Relaxed structures from a DFT study of interstitial F at the metastable form of the coincidence interface of RuAl(110) with O-terminated α-quartz SiO2(0001)

They can include metastable forms and reference structures, such as a clean host or a free molecule. Learned potentials proposed many of the starting structures, and made any amorphous part.

A slab (Al66FO72Ru66Si30, net moment 5.9 μB), relaxed in r2SCAN with the first 38 atoms held:
235
Lattice="0 8.4365 0 -14.9137 0 0 0 0 36.83" pbc="T T F"
Si -7.109 1.477 15.143
Si -12.149 1.539 15.18
Si -4.589 5.694 15.153
Si -9.642 5.775 15.157
Si -14.53 5.957 15.245
Si -2.191 1.655 15.305
O -5.841 2.028 15.995
O -3.254 6.054 16.011
O -13.243 0.809 16.136
O -10.845 1.827 16.102
O -10.687 4.999 16.139
O -5.65 5.104 16.231
O -13.221 6.101 16.18
O -8.434 6.204 16.172
O -8.008 0.705 16.287
O -0.905 1.721 16.315
O -3.345 1.263 16.419
O -0.666 5.483 16.441
Al -2.251 5.518 17.443
Al -5.066 1.272 17.483
Al -14.29 1.354 17.501
Ru -9.938 3.483 17.603
Ru -6.444 3.463 17.618
Al -10.987 1.09 17.748
Al -8.128 5.328 17.744
Al -11.145 5.762 17.732
Ru -9.379 7.643 17.661
Ru -12.75 7.711 17.687
Ru -3.587 7.673 17.713
Al -8.199 1.656 17.82
Ru -0.695 3.489 17.815
Al -14.022 5.457 17.786
Ru -6.732 7.784 17.778
Al -2.129 1.328 17.915
Ru -3.637 3.45 17.902
Al -5.231 5.747 17.865
Ru -0.716 7.587 17.907
Ru -12.616 3.34 17.99
O -3.631 3.009 6.483
O -13.283 3.3 6.511
F -5.961 7.78 6.53
O -7.721 4.114 6.59
O -1.373 7.05 6.575
O -8.651 2.793 6.751
O -8.857 7.034 6.876
O -9.782 8.101 7.167
O -4.645 2.16 7.417
O -12.243 6.595 7.562
O -11.783 5.214 7.672
O -2.299 6.383 7.717
Si -13.009 4.06 7.865
Si -3.795 3.393 8.041
Si -8.318 3.718 8.035
O -7.926 6.799 8.002
Si -6.531 7.723 7.972
Si -11.061 7.612 8.142
Si -1.302 7.614 8.089
O -11.903 0.499 8.506
O -1.875 0.618 8.465
O -6.896 0.734 8.537
O -4.548 4.702 8.545
O -14.303 4.784 8.557
O -9.461 4.546 8.777
O -12.42 3.064 9.037
O -5.463 7.074 9.011
O -2.645 3.048 9.121
O -0.068 7.306 9.078
O -7.368 3.179 9.227
O -10.331 7.002 9.438
Si -12.019 1.645 9.65
Si -2.039 1.662 9.684
Si -4.704 5.82 9.689
Si -14.501 5.877 9.703
Si -6.956 1.725 9.788
Si -9.635 5.642 9.937
O -10.554 1.74 10.332
O -0.627 1.966 10.386
O -3.271 6.166 10.391
O -5.511 1.86 10.495
O -13.113 6.076 10.505
O -8.212 5.929 10.641
O -3.035 1.022 10.798
O -13.078 1.22 10.829
O -0.736 5.438 10.764
O -8.031 1.193 10.881
O -5.637 5.245 10.877
O -10.653 5.077 11.059
Si -9.519 1.35 11.49
Si -4.444 1.262 11.54
Si -14.52 1.444 11.516
Si -2.159 5.667 11.471
Si -7.043 5.448 11.626
Si -12.084 5.545 11.62
O -2.566 4.247 12.148
O -0.175 0.085 12.199
O -4.957 8.293 12.153
O -9.921 8.403 12.232
O -7.394 4.033 12.327
O -12.634 4.238 12.373
O -9.549 2.532 12.599
O -14.511 2.511 12.745
O -11.947 6.747 12.692
O -2.03 6.757 12.682
O -4.251 2.309 12.763
O -6.903 6.597 12.757
Si -8.538 3.527 13.344
Si -3.419 3.563 13.325
Si -5.919 7.727 13.321
Si -10.965 7.844 13.325
Si -1.096 7.888 13.36
Si -13.598 3.613 13.478
O -6.783 0.518 13.909
O -11.851 0.629 13.893
O -4.42 4.657 13.943
O -9.297 4.825 13.917
O -2.021 0.531 14.156
O -14.494 4.777 14.154
O -5.063 7.111 14.538
O -0.129 7.286 14.521
O -7.888 2.768 14.602
O -2.485 3.056 14.571
O -10.195 7.172 14.575
O -12.76 2.946 14.684
Ru -6.613 1.346 19.707
Ru -12.629 1.453 19.654
Ru -3.617 5.54 19.721
Ru -9.619 5.59 19.741
Ru -0.626 1.333 19.805
Ru -9.633 1.359 19.78
Ru -3.714 1.391 19.791
Al -8.133 3.476 19.764
Ru -12.594 5.537 19.766
Ru -6.674 5.599 19.783
Ru -0.726 5.64 19.752
Al -11.116 7.683 19.752
Al -5.127 7.684 19.807
Al -2.124 3.449 19.901
Al -14.215 3.521 19.938
Al -10.999 3.5 19.914
Al -5.22 3.499 19.858
Al -14.035 7.691 19.858
Al -8.156 7.697 19.858
Al -2.237 7.736 19.887
Al -8.11 1.346 21.876
Al -14.083 1.366 21.925
Al -11.138 1.378 21.882
Al -5.173 1.373 21.916
Al -2.176 1.356 21.904
Ru -12.609 3.481 21.932
Ru -9.585 3.464 21.938
Ru -6.668 3.482 21.917
Ru -3.666 3.469 21.936
Al -14.117 5.589 21.902
Al -11.096 5.575 21.896
Al -8.156 5.604 21.902
Al -5.131 5.575 21.876
Al -2.183 5.591 21.926
Ru -12.59 7.689 21.895
Ru -9.648 7.702 21.904
Ru -6.63 7.686 21.916
Ru -3.678 7.693 21.93
Ru -0.671 7.693 21.93
Ru -0.697 3.473 21.986
Ru -12.605 1.365 24.012
Ru -9.63 1.375 24.001
Ru -6.645 1.37 24.02
Ru -3.656 1.362 24.03
Ru -0.691 1.369 24.032
Al -11.119 3.477 24.032
Al -5.147 3.467 24.034
Ru -12.612 5.582 24
Ru -9.624 5.574 24.024
Ru -6.633 5.572 24.007
Ru -3.671 5.586 24.032
Ru -0.687 5.579 24.033
Al -14.097 7.693 24.034
Al -11.13 7.689 24.017
Al -8.146 7.69 24.002
Al -5.148 7.695 24.029
Al -2.166 7.688 24.039
Al -14.089 3.472 24.065
Al -8.125 3.475 24.062
Al -2.195 3.476 24.083
Al -14.108 1.366 26.112
Al -11.126 1.375 26.091
Al -8.13 1.352 26.074
Al -5.148 1.366 26.126
Al -14.098 5.585 26.104
Al -11.137 5.576 26.088
Al -8.093 5.592 26.1
Al -5.17 5.575 26.131
Ru -12.617 7.697 26.147
Ru -9.662 7.687 26.118
Ru -6.629 7.69 26.104
Ru -3.657 7.695 26.138
Al -2.182 1.37 26.17
Ru -12.584 3.474 26.164
Ru -9.574 3.483 26.206
Ru -6.665 3.465 26.197
Ru -3.693 3.469 26.176
Ru -0.684 3.474 26.169
Al -2.194 5.576 26.167
Ru -0.683 7.691 26.153
Al -8.17 7.725 28.054
Ru -9.658 1.346 28.21
Ru -6.662 1.352 28.234
Al -14.087 3.475 28.199
Al -2.163 3.482 28.196
Ru -9.661 5.625 28.205
Al -14.076 7.697 28.214
Al -5.119 7.656 28.181
Al -2.204 7.683 28.188
Ru -0.653 1.34 28.344
Ru -12.596 1.391 28.283
Al -11.007 3.481 28.273
Al -5.233 3.489 28.302
Ru -12.586 5.566 28.271
Ru -6.666 5.637 28.336
Ru -3.713 5.55 28.307
Ru -0.635 5.607 28.314
Al -11.223 7.703 28.276
Ru -3.713 1.39 28.374
Ru -8.086 3.49 28.417
Al -2.187 5.573 30.135
Al -5.262 0.927 30.236
Al -2.162 1.366 30.176
Al -8.203 1.528 30.226
Ru -6.979 7.557 30.155
Ru -9.541 7.695 30.244
Ru -11.052 1.293 30.28
Al -14.052 1.717 30.291
Ru -12.375 3.491 30.33
Al -14.055 5.256 30.268
Al -8.332 5.258 30.289
Ru -11.046 5.693 30.273

A slab (Al66O72Ru66Si30, net moment 6.7 μB), relaxed in r2SCAN with the first 38 atoms held:
234
Lattice="0 8.4365 0 -14.9137 0 0 0 0 36.83" pbc="T T F"
Si -7.109 1.477 15.143
Si -12.149 1.539 15.18
Si -4.589 5.694 15.153
Si -9.642 5.775 15.157
Si -14.53 5.957 15.245
Si -2.191 1.655 15.305
O -5.841 2.028 15.995
O -3.254 6.054 16.011
O -13.243 0.809 16.136
O -10.845 1.827 16.102
O -10.687 4.999 16.139
O -5.65 5.104 16.231
O -13.221 6.101 16.18
O -8.434 6.204 16.172
O -8.008 0.705 16.287
O -0.905 1.721 16.315
O -3.345 1.263 16.419
O -0.666 5.483 16.441
Al -2.251 5.518 17.443
Al -5.066 1.272 17.483
Al -14.29 1.354 17.501
Ru -9.938 3.483 17.603
Ru -6.444 3.463 17.618
Al -10.987 1.09 17.748
Al -8.128 5.328 17.744
Al -11.145 5.762 17.732
Ru -9.379 7.643 17.661
Ru -12.75 7.711 17.687
Ru -3.587 7.673 17.713
Al -8.199 1.656 17.82
Ru -0.695 3.489 17.815
Al -14.022 5.457 17.786
Ru -6.732 7.784 17.778
Al -2.129 1.328 17.915
Ru -3.637 3.45 17.902
Al -5.231 5.747 17.865
Ru -0.716 7.587 17.907
Ru -12.616 3.34 17.99
O -3.667 2.977 6.495
O -13.277 3.297 6.51
O -7.688 4.119 6.598
O -1.377 7.061 6.566
O -8.615 2.796 6.747
O -8.878 6.998 6.852
O -9.779 8.091 7.146
O -4.673 2.139 7.444
O -12.236 6.594 7.56
O -11.777 5.214 7.693
O -2.306 6.385 7.7
Si -13.004 4.054 7.862
O -7.911 6.777 7.939
Si -6.505 7.739 7.929
Si -8.299 3.72 8.037
Si -3.813 3.376 8.053
Si -11.052 7.613 8.133
Si -1.305 7.609 8.087
O -11.891 0.501 8.501
O -1.882 0.61 8.468
O -4.551 4.698 8.543
O -6.945 0.712 8.57
O -14.3 4.778 8.555
O -9.45 4.541 8.771
O -12.413 3.063 9.04
O -5.459 7.078 9.016
O -2.654 3.035 9.123
O -0.073 7.297 9.074
O -7.354 3.18 9.233
O -10.313 7.004 9.425
Si -12.012 1.643 9.648
Si -2.038 1.654 9.688
Si -4.702 5.818 9.689
Si -14.498 5.871 9.7
Si -6.958 1.726 9.805
Si -9.63 5.64 9.929
O -10.546 1.737 10.332
O -0.623 1.962 10.38
O -3.264 6.159 10.385
O -5.499 1.854 10.489
O -13.111 6.077 10.502
O -8.205 5.93 10.627
O -3.028 1.016 10.808
O -13.073 1.216 10.825
O -0.731 5.431 10.765
O -8.023 1.219 10.918
O -5.633 5.243 10.878
O -10.649 5.081 11.051
Si -4.441 1.258 11.544
Si -14.514 1.444 11.513
Si -9.522 1.357 11.502
Si -2.155 5.664 11.47
Si -7.043 5.447 11.62
Si -12.081 5.546 11.616
O -2.565 4.246 12.149
O -0.172 0.087 12.199
O -4.957 8.29 12.155
O -9.918 8.405 12.237
O -7.403 4.033 12.318
O -12.628 4.24 12.373
O -9.568 2.539 12.611
O -14.506 2.515 12.738
O -11.944 6.748 12.688
O -2.027 6.758 12.678
O -4.253 2.309 12.764
O -6.905 6.595 12.754
Si -8.541 3.529 13.344
Si -3.42 3.562 13.326
Si -5.922 7.725 13.321
Si -10.965 7.844 13.327
Si -1.095 7.889 13.359
Si -13.594 3.615 13.475
O -6.785 0.515 13.91
O -11.854 0.628 13.893
O -4.42 4.657 13.943
O -9.294 4.83 13.916
O -2.02 0.532 14.155
O -14.491 4.778 14.152
O -5.065 7.11 14.537
O -0.129 7.286 14.52
O -7.884 2.769 14.597
O -2.484 3.056 14.571
O -10.197 7.172 14.577
O -12.76 2.946 14.683
Ru -6.613 1.348 19.708
Ru -12.629 1.455 19.654
Ru -3.617 5.543 19.721
Ru -9.619 5.591 19.741
Ru -0.627 1.336 19.805
Ru -9.633 1.361 19.78
Ru -3.714 1.394 19.79
Al -8.133 3.477 19.764
Ru -12.594 5.539 19.766
Ru -6.674 5.6 19.783
Ru -0.726 5.643 19.75
Al -11.116 7.684 19.752
Al -5.127 7.686 19.807
Al -14.216 3.524 19.938
Al -10.999 3.502 19.914
Al -5.22 3.502 19.858
Al -2.125 3.453 19.901
Al -14.035 7.694 19.858
Al -8.156 7.699 19.858
Al -2.237 7.739 19.887
Al -8.11 1.348 21.876
Al -14.083 1.367 21.925
Al -11.138 1.379 21.882
Al -5.173 1.375 21.916
Al -2.176 1.358 21.904
Ru -12.609 3.483 21.932
Ru -9.585 3.466 21.938
Ru -6.668 3.483 21.917
Ru -3.666 3.47 21.936
Al -14.117 5.591 21.902
Al -11.096 5.577 21.896
Al -8.156 5.606 21.902
Al -5.131 5.576 21.876
Al -2.183 5.592 21.925
Ru -12.59 7.691 21.895
Ru -9.648 7.703 21.904
Ru -6.63 7.688 21.916
Ru -3.679 7.694 21.93
Ru -0.671 7.695 21.93
Ru -0.697 3.475 21.985
Ru -12.605 1.367 24.012
Ru -9.63 1.377 24.001
Ru -6.645 1.372 24.02
Ru -3.656 1.364 24.03
Ru -0.691 1.371 24.032
Al -11.119 3.479 24.032
Al -5.147 3.469 24.034
Ru -12.612 5.584 24
Ru -9.624 5.575 24.024
Ru -6.633 5.573 24.007
Ru -3.671 5.588 24.032
Ru -0.687 5.581 24.033
Al -14.097 7.695 24.034
Al -11.13 7.691 24.017
Al -8.146 7.692 24.002
Al -5.148 7.697 24.029
Al -2.166 7.69 24.039
Al -14.089 3.474 24.064
Al -8.125 3.476 24.062
Al -2.195 3.477 24.083
Al -14.109 1.367 26.112
Al -11.126 1.377 26.091
Al -8.13 1.353 26.074
Al -5.148 1.367 26.125
Al -14.098 5.586 26.104
Al -11.137 5.578 26.088
Al -8.093 5.594 26.1
Al -5.17 5.576 26.131
Ru -12.617 7.699 26.147
Ru -9.662 7.689 26.119
Ru -6.629 7.691 26.104
Ru -3.657 7.697 26.138
Al -2.182 1.372 26.17
Ru -12.584 3.476 26.164
Ru -9.574 3.484 26.206
Ru -6.665 3.466 26.197
Ru -3.693 3.47 26.176
Ru -0.684 3.475 26.169
Al -2.194 5.577 26.167
Ru -0.683 7.693 26.153
Al -8.17 7.727 28.054
Ru -9.658 1.348 28.21
Ru -6.662 1.354 28.233
Al -14.087 3.476 28.199
Al -2.163 3.483 28.195
Ru -9.66 5.626 28.205
Al -14.076 7.698 28.214
Al -5.119 7.657 28.181
Al -2.204 7.684 28.188
Ru -0.653 1.341 28.344
Ru -12.596 1.392 28.282
Al -11.008 3.483 28.273
Al -5.233 3.49 28.302
Ru -12.586 5.567 28.271
Ru -6.666 5.639 28.336
Ru -3.713 5.551 28.307
Ru -0.635 5.609 28.314
Al -11.223 7.705 28.276
Ru -3.713 1.391 28.374
Ru -8.086 3.491 28.417
Al -2.187 5.572 30.135
Al -5.263 0.928 30.236
Al -2.163 1.369 30.176
Al -8.202 1.527 30.226
Ru -6.978 7.556 30.155
Ru -9.541 7.696 30.244
Ru -11.053 1.294 30.28
Al -14.053 1.719 30.291
Ru -12.375 3.492 30.33
Al -14.054 5.258 30.268
Al -8.333 5.26 30.289
Ru -11.046 5.695 30.273

A slab (Al66FO72Ru66Si30, net moment 6.1 μB), relaxed in r2SCAN with the first 38 atoms held:
235
Lattice="0 8.4365 0 -14.9137 0 0 0 0 36.83" pbc="T T F"
Si -7.109 1.477 15.143
Si -12.149 1.539 15.18
Si -4.589 5.694 15.153
Si -9.642 5.775 15.157
Si -14.53 5.957 15.245
Si -2.191 1.655 15.305
O -5.841 2.028 15.995
O -3.254 6.054 16.011
O -13.243 0.809 16.136
O -10.845 1.827 16.102
O -10.687 4.999 16.139
O -5.65 5.104 16.231
O -13.221 6.101 16.18
O -8.434 6.204 16.172
O -8.008 0.705 16.287
O -0.905 1.721 16.315
O -3.345 1.263 16.419
O -0.666 5.483 16.441
Al -2.251 5.518 17.443
Al -5.066 1.272 17.483
Al -14.29 1.354 17.501
Ru -9.938 3.483 17.603
Ru -6.444 3.463 17.618
Al -10.987 1.09 17.748
Al -8.128 5.328 17.744
Al -11.145 5.762 17.732
Ru -9.379 7.643 17.661
Ru -12.75 7.711 17.687
Ru -3.587 7.673 17.713
Al -8.199 1.656 17.82
Ru -0.695 3.489 17.815
Al -14.022 5.457 17.786
Ru -6.732 7.784 17.778
Al -2.129 1.328 17.915
Ru -3.637 3.45 17.902
Al -5.231 5.747 17.865
Ru -0.716 7.587 17.907
Ru -12.616 3.34 17.99
O -3.82 2.892 6.539
O -10.695 7.764 6.498
O -8.733 2.827 6.589
O -1.263 7.032 6.573
O -6.331 7.067 6.593
O -13.502 3.031 6.668
O -4.757 2.113 7.598
O -12.022 5.123 7.564
O -2.283 6.343 7.617
O -9.63 2.007 7.654
O -7.226 6.279 7.684
O -12.546 6.458 7.765
Si -13.15 3.914 7.931
Si -11.301 7.563 7.98
Si -8.738 3.275 8.141
Si -3.82 3.35 8.088
Si -6.302 7.538 8.138
Si -1.307 7.549 8.105
O -1.893 0.548 8.483
O -12.093 0.377 8.633
O -4.467 4.713 8.588
O -6.962 0.452 8.654
O -9.455 4.584 8.673
O -14.402 4.665 8.666
O -12.459 2.995 9.101
O -7.485 2.982 9.123
O -2.606 3.001 9.09
O -10.188 7.08 9.073
O -5.051 7.221 9.111
O -0.148 7.215 9.167
Si -12.057 1.57 9.707
Si -2.03 1.615 9.683
Si -4.547 5.823 9.748
Si -6.997 1.593 9.787
Si -14.495 5.815 9.77
Si -9.589 5.757 9.759
O -10.56 1.694 10.328
O -0.614 1.909 10.382
O -8.134 6.03 10.435
O -5.543 1.826 10.461
O -13.072 6.063 10.488
O -3.117 6.085 10.458
O -3.046 1.03 10.809
O -8.038 1.141 10.942
O -13.062 1.202 10.948
O -5.605 5.308 10.86
O -0.61 5.372 10.948
O -10.582 5.279 10.955
Si -9.539 1.323 11.506
Si -4.47 1.254 11.524
Si -7.06 5.505 11.522
Si -14.528 1.446 11.557
Si -12.03 5.562 11.597
Si -2.06 5.599 11.58
O -4.972 8.287 12.148
O -7.488 4.095 12.197
O -2.527 4.18 12.2
O -9.948 8.375 12.236
O -0.193 0.1 12.255
O -12.524 4.219 12.345
O -9.568 2.526 12.596
O -4.301 2.311 12.748
O -14.515 2.57 12.732
O -6.953 6.622 12.693
O -11.962 6.725 12.719
O -2.001 6.704 12.778
Si -8.537 3.542 13.297
Si -3.447 3.536 13.341
Si -5.948 7.715 13.303
Si -10.984 7.83 13.34
Si -13.545 3.64 13.443
Si -1.098 7.883 13.409
O -6.798 0.495 13.923
O -11.862 0.62 13.9
O -4.43 4.652 13.942
O -9.295 4.821 13.919
O -14.431 4.823 14.111
O -2.048 0.527 14.164
O -7.826 2.78 14.526
O -5.09 7.087 14.512
O -2.516 3.05 14.593
O -10.2 7.173 14.587
O -0.129 7.316 14.581
O -12.749 2.947 14.666
Ru -6.612 1.345 19.707
Ru -12.63 1.455 19.655
Ru -3.616 5.541 19.721
Ru -9.619 5.591 19.741
Ru -0.627 1.334 19.806
Ru -9.633 1.359 19.78
Ru -3.714 1.392 19.791
Al -8.133 3.476 19.762
Ru -12.595 5.538 19.767
Ru -6.674 5.6 19.783
Ru -0.726 5.642 19.751
Al -11.117 7.684 19.752
Al -5.125 7.684 19.808
Al -2.122 3.45 19.899
Al -14.218 3.523 19.936
Al -10.999 3.501 19.913
Al -5.22 3.5 19.857
Al -14.034 7.693 19.858
Al -8.156 7.698 19.86
Al -2.237 7.738 19.888
Al -8.109 1.346 21.879
Al -14.084 1.366 21.928
Al -11.139 1.379 21.884
Al -5.172 1.373 21.918
Al -2.175 1.356 21.907
Ru -12.613 3.482 21.927
Ru -9.585 3.465 21.934
Ru -6.668 3.482 21.912
Ru -3.661 3.469 21.931
Al -14.118 5.591 21.905
Al -11.098 5.576 21.897
Al -8.156 5.606 21.905
Al -5.13 5.575 21.877
Al -2.181 5.592 21.928
Ru -12.591 7.69 21.896
Ru -9.65 7.703 21.903
Ru -6.629 7.687 21.916
Ru -3.677 7.693 21.931
Ru -0.671 7.693 21.931
Ru -0.697 3.473 21.987
Ru -12.608 1.364 24.016
Ru -9.632 1.377 24.004
Ru -6.642 1.371 24.025
Ru -3.654 1.36 24.036
Ru -0.692 1.37 24.038
Al -11.132 3.478 24.009
Al -8.124 3.475 24.048
Al -5.134 3.467 24.01
Ru -12.614 5.584 24.005
Ru -9.627 5.574 24.027
Ru -6.63 5.571 24.009
Ru -3.667 5.588 24.035
Ru -0.686 5.58 24.038
Al -14.098 7.694 24.035
Al -11.132 7.691 24.018
Al -8.145 7.691 24.001
Al -5.147 7.695 24.03
Al -2.165 7.688 24.04
Al -14.091 3.473 24.065
Al -2.196 3.476 24.086
Al -8.134 1.348 26.077
Al -14.108 1.367 26.119
Al -11.127 1.366 26.101
Al -5.144 1.354 26.142
Al -14.095 5.583 26.113
Al -11.136 5.589 26.102
Al -8.094 5.599 26.096
Al -5.163 5.585 26.135
Ru -9.661 7.688 26.117
Ru -6.628 7.691 26.108
Ru -3.653 7.695 26.143
Al -2.184 1.373 26.18
Ru -12.577 3.475 26.159
Ru -9.609 3.484 26.169
Ru -6.63 3.462 26.168
Ru -3.704 3.468 26.178
Ru -0.684 3.473 26.174
Al -2.194 5.572 26.173
Ru -12.619 7.698 26.152
Ru -0.684 7.692 26.157
Al -8.174 7.733 28.039
Ru -9.644 1.37 28.249
Al -14.077 3.476 28.2
Ru -8.094 3.504 28.216
Al -2.169 3.479 28.2
Ru -9.639 5.611 28.243
Al -14.076 7.697 28.22
Al -5.123 7.657 28.182
Al -2.2 7.683 28.196
Ru -12.592 1.388 28.288
Ru -6.688 1.367 28.277
Al -11.022 3.484 28.277
Al -5.227 3.49 28.329
Ru -12.578 5.572 28.283
Ru -3.711 5.553 28.314
Ru -0.633 5.604 28.317
Al -11.203 7.706 28.269
Ru -0.651 1.343 28.351
Ru -3.72 1.382 28.392
Ru -6.676 5.634 28.374
Al -2.182 5.563 30.139
Ru -7.025 7.518 30.15
Al -2.162 1.364 30.181
Al -5.296 0.907 30.254
Ru -11.063 1.256 30.298
Al -14.047 1.731 30.294
Al -8.248 1.71 30.322
Ru -12.363 3.496 30.348
Al -14.053 5.244 30.269
Ru -11.025 5.723 30.291
Ru -9.493 7.706 30.253
Al -8.342 5.085 30.377
F -8.181 3.381 31.218

A slab (Al66FO72Ru66Si30, net moment 6.5 μB), relaxed in r2SCAN with the first 38 atoms held:
235
Lattice="0 8.4365 0 -14.9137 0 0 0 0 36.83" pbc="T T F"
Si -7.109 1.477 15.143
Si -12.149 1.539 15.18
Si -4.589 5.694 15.153
Si -9.642 5.775 15.157
Si -14.53 5.957 15.245
Si -2.191 1.655 15.305
O -5.841 2.028 15.995
O -3.254 6.054 16.011
O -13.243 0.809 16.136
O -10.845 1.827 16.102
O -10.687 4.999 16.139
O -5.65 5.104 16.231
O -13.221 6.101 16.18
O -8.434 6.204 16.172
O -8.008 0.705 16.287
O -0.905 1.721 16.315
O -3.345 1.263 16.419
O -0.666 5.483 16.441
Al -2.251 5.518 17.443
Al -5.066 1.272 17.483
Al -14.29 1.354 17.501
Ru -9.938 3.483 17.603
Ru -6.444 3.463 17.618
Al -10.987 1.09 17.748
Al -8.128 5.328 17.744
Al -11.145 5.762 17.732
Ru -9.379 7.643 17.661
Ru -12.75 7.711 17.687
Ru -3.587 7.673 17.713
Al -8.199 1.656 17.82
Ru -0.695 3.489 17.815
Al -14.022 5.457 17.786
Ru -6.732 7.784 17.778
Al -2.129 1.328 17.915
Ru -3.637 3.45 17.902
Al -5.231 5.747 17.865
Ru -0.716 7.587 17.907
Ru -12.616 3.34 17.99
O -3.82 2.892 6.539
O -10.695 7.765 6.499
O -8.732 2.829 6.588
O -1.263 7.032 6.573
O -6.33 7.068 6.593
O -13.501 3.031 6.667
O -4.758 2.114 7.598
O -12.022 5.124 7.564
O -2.283 6.343 7.617
O -9.63 2.01 7.651
O -7.225 6.28 7.683
O -12.546 6.459 7.764
Si -13.15 3.914 7.931
Si -11.302 7.564 7.981
Si -8.737 3.276 8.14
Si -3.821 3.35 8.088
Si -6.302 7.539 8.137
Si -1.307 7.549 8.105
O -1.892 0.549 8.483
O -12.094 0.377 8.633
O -4.468 4.714 8.588
O -6.962 0.453 8.654
O -9.455 4.585 8.673
O -14.402 4.666 8.665
O -12.459 2.996 9.1
O -7.485 2.982 9.123
O -2.607 3.001 9.09
O -10.189 7.081 9.075
O -5.051 7.221 9.111
O -0.147 7.216 9.167
Si -12.058 1.57 9.707
Si -2.03 1.615 9.683
Si -4.547 5.823 9.748
Si -6.997 1.594 9.787
Si -14.495 5.815 9.769
Si -9.589 5.758 9.759
O -10.56 1.694 10.328
O -0.614 1.91 10.382
O -8.135 6.031 10.435
O -5.544 1.827 10.461
O -13.072 6.063 10.488
O -3.117 6.085 10.458
O -3.047 1.03 10.809
O -8.039 1.141 10.941
O -13.062 1.203 10.948
O -5.605 5.308 10.86
O -0.61 5.371 10.947
O -10.582 5.279 10.955
Si -9.539 1.323 11.506
Si -4.471 1.254 11.524
Si -7.061 5.506 11.523
Si -14.529 1.446 11.557
Si -12.03 5.561 11.597
Si -2.06 5.598 11.58
O -4.973 8.287 12.148
O -7.489 4.095 12.196
O -2.527 4.179 12.199
O -9.949 8.375 12.235
O -0.194 0.1 12.254
O -12.525 4.218 12.345
O -9.568 2.526 12.596
O -4.301 2.311 12.748
O -14.515 2.569 12.733
O -6.953 6.622 12.694
O -11.962 6.724 12.719
O -2.001 6.704 12.778
Si -8.538 3.542 13.297
Si -3.448 3.535 13.341
Si -5.948 7.715 13.303
Si -10.984 7.83 13.34
Si -13.545 3.64 13.443
Si -1.098 7.883 13.409
O -6.798 0.495 13.923
O -11.863 0.619 13.9
O -4.43 4.652 13.942
O -9.295 4.821 13.919
O -14.431 4.823 14.111
O -2.048 0.527 14.164
O -7.825 2.78 14.526
O -5.09 7.087 14.512
O -2.516 3.05 14.593
O -10.2 7.173 14.587
O -0.129 7.316 14.581
O -12.748 2.947 14.666
Ru -6.613 1.347 19.708
Ru -12.628 1.455 19.653
Ru -3.618 5.541 19.72
Ru -9.617 5.591 19.741
Ru -0.726 5.642 19.749
Ru -0.627 1.335 19.805
Ru -9.633 1.36 19.781
Ru -3.715 1.393 19.79
Al -8.132 3.476 19.764
Ru -12.594 5.538 19.766
Ru -6.675 5.6 19.784
Al -11.114 7.683 19.752
Al -5.128 7.685 19.807
Al -14.215 3.523 19.937
Al -10.997 3.501 19.915
Al -5.222 3.501 19.858
Al -2.125 3.451 19.9
Al -14.033 7.694 19.857
Al -8.155 7.699 19.86
Al -2.239 7.738 19.886
Al -8.108 1.347 21.878
Al -14.08 1.367 21.923
Al -11.137 1.379 21.885
Al -5.176 1.374 21.917
Al -2.178 1.357 21.901
Ru -12.607 3.483 21.931
Ru -9.583 3.465 21.94
Ru -6.669 3.483 21.919
Ru -3.669 3.469 21.935
Al -14.117 5.591 21.9
Al -11.09 5.576 21.893
Al -8.156 5.605 21.908
Al -5.134 5.575 21.876
Al -2.186 5.591 21.923
Ru -12.587 7.69 21.894
Ru -9.646 7.703 21.906
Ru -6.631 7.686 21.919
Ru -3.681 7.693 21.93
Ru -0.672 7.694 21.927
Ru -0.697 3.474 21.983
Ru -12.606 1.368 24.013
Ru -9.626 1.376 24.005
Ru -6.646 1.37 24.025
Ru -3.658 1.362 24.029
Ru -0.692 1.371 24.025
Al -11.117 3.476 24.033
Al -5.15 3.466 24.035
Ru -12.602 5.584 23.993
Ru -9.626 5.575 24.032
Ru -6.629 5.573 24.016
Ru -3.678 5.587 24.031
Ru -0.69 5.582 24.025
Al -14.092 7.694 24.025
Al -11.128 7.694 24.02
Al -8.145 7.689 24.009
Al -5.149 7.696 24.035
Al -2.172 7.688 24.035
Al -14.085 3.475 24.057
Al -8.123 3.477 24.066
Al -2.201 3.477 24.076
Al -14.111 1.369 26.109
Al -11.124 1.378 26.092
Al -8.132 1.353 26.083
Al -5.15 1.365 26.126
Ru -0.687 3.468 26.149
Al -14.076 5.587 26.065
Al -11.149 5.58 26.103
Al -8.092 5.593 26.104
Ru -12.618 7.706 26.148
Ru -9.664 7.686 26.125
Ru -6.629 7.688 26.116
Ru -3.655 7.699 26.143
Ru -0.682 7.698 26.136
Al -2.181 1.371 26.168
Ru -12.583 3.475 26.164
Ru -9.575 3.486 26.21
Ru -6.664 3.467 26.206
Ru -3.695 3.467 26.176
Al -5.16 5.576 26.151
Al -2.212 5.575 26.152
Al -8.175 7.731 28.063
Ru -9.668 1.35 28.22
Ru -6.656 1.355 28.241
Al -14.095 3.466 28.186
Al -2.153 3.485 28.196
Ru -9.663 5.625 28.203
Ru -0.61 5.595 28.211
Al -5.106 7.643 28.193
Al -14.086 7.704 28.213
Al -2.188 7.674 28.193
Ru -0.656 1.338 28.346
Ru -12.6 1.392 28.282
Al -11.02 3.488 28.27
Al -5.222 3.507 28.311
Ru -12.626 5.572 28.307
Ru -6.673 5.64 28.345
Ru -3.672 5.551 28.337
Al -11.234 7.698 28.281
Ru -3.716 1.393 28.367
Ru -8.09 3.485 28.417
Al -2.058 5.577 30.113
Al -5.257 0.922 30.239
Al -2.175 1.352 30.167
Al -8.202 1.512 30.227
Ru -6.975 7.552 30.158
Ru -9.55 7.689 30.247
Ru -11.077 1.295 30.282
Al -14.049 1.732 30.29
Ru -12.397 3.533 30.325
Al -14.226 5.153 30.313
Al -8.349 5.26 30.29
Ru -11.059 5.69 30.265
F -0.847 5.407 31.475
